Relaxed crystal structures

BaAg2S2 (P-3m1), relaxed in HSEsol:
{"group": "P-3m1", "cell": {"a": 4.326, "c": 7.143}, "sites": [["Ba", "1a", 0, 0, 0], ["Ag", "2d", "1/3", "2/3", 0.6257], ["S", "2d", "1/3", "2/3", 0.2567]]}

BaAg2S2 (I4/mmm), relaxed in HSEsol:
{"group": "I4/mmm", "cell": {"a": 4.037, "c": 13.397}, "sites": [["Ba", "2a", 0, 0, 0], ["Ag", "4d", 0, 0.5, 0.25], ["S", "4e", 0, 0, 0.3772]]}

RaCu2S2 (I4/mmm), relaxed in HSEsol:
{"group": "I4/mmm", "cell": {"a": 3.917, "c": 12.632}, "sites": [["Ra", "2a", 0, 0, 0], ["Cu", "4d", 0, 0.5, 0.25], ["S", "4e", 0, 0, 0.3578]]}

SrCu2S2 (I4/mmm), relaxed in HSEsol:
{"group": "I4/mmm", "cell": {"a": 3.748, "c": 12.377}, "sites": [["Sr", "2a", 0, 0, 0], ["Cu", "4d", 0, 0.5, 0.25], ["S", "4e", 0, 0, 0.3682]]}

PbCu2S2 (I4/mmm), relaxed in HSEsol:
{"group": "I4/mmm", "cell": {"a": 3.7, "c": 12.682}, "sites": [["Pb", "2a", 0, 0, 0], ["Cu", "4d", 0, 0.5, 0.25], ["S", "4e", 0, 0, 0.3681]]}

RaAg2S2 (I4/mmm), relaxed in HSEsol:
{"group": "I4/mmm", "cell": {"a": 4.098, "c": 13.472}, "sites": [["Ra", "2a", 0, 0, 0], ["Ag", "4d", 0, 0.5, 0.25], ["S", "4e", 0, 0, 0.3737]]}

TlCu2S2 (I4/mmm), relaxed in HSEsol:
{"group": "I4/mmm", "cell": {"a": 3.709, "c": 13.32}, "sites": [["Tl", "2a", 0, 0, 0], ["Cu", "4d", 0, 0.5, 0.25], ["S", "4e", 0, 0, 0.3551]]}

PbCu2S2 (I4/mmm), relaxed in r2SCAN:
{"group": "I4/mmm", "cell": {"a": 3.724, "c": 12.91}, "sites": [["Pb", "2a", 0, 0, 0], ["Cu", "4d", 0, 0.5, 0.25], ["S", "4e", 0, 0, 0.3659]]}

BaAu2S2 (I4/mmm), relaxed in HSEsol:
{"group": "I4/mmm", "cell": {"a": 4.03, "c": 13.276}, "sites": [["Ba", "2a", 0, 0, 0], ["Au", "4d", 0, 0.5, 0.25], ["S", "4e", 0, 0, 0.3818]]}
